Computed properties of Li5AsO (F-43m)

This crystal was built from Li5BiO (F-43m; itself a randomly generated crystal) by replacing Bi by As.

Method
PBEsol: plane-wave DFT (VASP), gave the structure
MACE-MPA-0: machine-learned potential, relaxed for itself
r2SCAN: meta-GGA DFT (VASP), at the PBEsol geometry
PBE+D3: plane-wave DFT (Quantum ESPRESSO), at the PBEsol geometry

Computing times, on virtual CPUs of a shared server
Method | k-points | One run
PBEsol (VASP) | 6×6×6 | not given
PBE+D3 (Quantum ESPRESSO) | 6×6×6 | 75 s on 1 CPU
r2SCAN (VASP) | 6×6×6 | not given
MACE-MPA-0 | n/a | under 1 s on 1 CPU
One run is the wall time to compute the 7-atom cell from scratch, at fixed geometry with those k-points, plus any analysis of its bands, orbitals and charges, which differs between methods.

A machine-learned potential finds that this structure, once disturbed, distorts and gains at least 334 meV per atom.

Structure
The crystal is cubic, F-43m (No. 216), with a = 7.485 Å. Its sites are Li 16e (0.122, 0.122, 0.122), 4b (0, 0, 1/2); O 4c (1/4, 1/4, 1/4); As 4d (1/4, 1/4, 3/4).

Properties
Property | Method and value
Band gap (eV) | PBEsol gives 0.48, r2SCAN gives 0.98, PBE+D3 gives 0.47
Formation energy (eV/atom) | PBEsol gives −0.850, MACE-MPA-0 gives −0.809
Volume per atom (Å³) | PBEsol gives 14.98, MACE-MPA-0 gives 15.97
Harmonic-mean electron mass (m_e) | r2SCAN gives 0.166, PBE+D3 gives 0.091
Harmonic-mean hole mass (m_e) | r2SCAN gives 0.34, PBE+D3 gives 0.22
Highest TO phonon at Γ (cm⁻¹) | PBEsol gives 862, MACE-MPA-0 gives 812

In PBEsol the gap is direct; the valence edge is mainly As p; the conduction edge is mainly As s and Li s.

Stability
At 0 K, PBEsol finds it unstable, with imaginary vibration at the zone centre (down to 166i cm⁻¹).